Ti2NbSn (Cmcm)

This crystal was derived from Ti2TaSn (Cmcm; itself a constructed crystal) by replacing Ta by Nb.

The DFT code relaxed the cell in r2SCAN, with the DFT code's soft PAW datasets, plane waves to 500 eV, Gaussian smearing of 0.1 eV. A copy was also relaxed with the hybrid HSE06 and PBEsol.

Computing times, on virtual CPUs of a shared AMD EPYC server
Method | k-points | One run
r2SCAN | 7×7×7 | 43 s on 1 CPU
PBEsol | 7×7×7 | 44 s on 1 CPU
r2SCAN+SOC | 7×7×7 | 1.7 min on 2 CPUs
HSE06 | 6×6×6 | 76 s on 4 CPUs
One run is the wall time to compute the 8-atom cell from scratch, at fixed geometry with those k-points, plus any analysis of its bands, orbitals and charges, which differs between methods.

The resistivity is only the part that phonons cause in a perfect, ordered crystal, by the Boltzmann equation with harmonic phonons and no thermal expansion. In tests, half of 74 compounds measured 1.1 to 2 times r2SCAN's value, or 1.2 to 2.1 times PBEsol's, in part from their defects. A quarter measured more, carbides often several times as much, and a few about a third less than was computed. With a mean free path under about 3 nm a real metal's resistivity begins to saturate. That is left out, and may be why PBEsol puts titanium's and vanadium's about 25% high. Vanadium's is 60% high in r2SCAN, which makes its coupling too strong. The mean over directions is the inverse of the mean conductivity, and is near a polycrystal's value. HSE06 tends to make a metal's bands too wide and its moments too large, so a GGA is often nearer to measurement.

Orthorhombic, Cmcm (No. 63), with a = 6.234 Å, b = 9.728 Å, c = 4.744 Å
Ti 8g (0.251, 0.399, 1/4)
Sn 4c (0, 0.158, 1/4)
Nb 4c (0, 0.633, 1/4)

At 0 K, r2SCAN finds no imaginary vibration in a supercell of 96 atoms.

Property | Method and value
Formation energy (eV/atom) | r2SCAN gives −0.368, HSE06 gives −0.373, PBEsol gives −0.379
Volume per atom (Å³) | r2SCAN gives 17.98, HSE06 gives 17.79, PBEsol gives 17.49
Resistivity from phonons at 300 K (mean over directions), in μΩ cm | r2SCAN gives 66.5, PBEsol gives 67.0
Bulk modulus (GPa) | PBEsol gives 139

It has no band gap in r2SCAN, and the states at the Fermi level are mainly Ti d and Nb d. It has none in HSE06 either.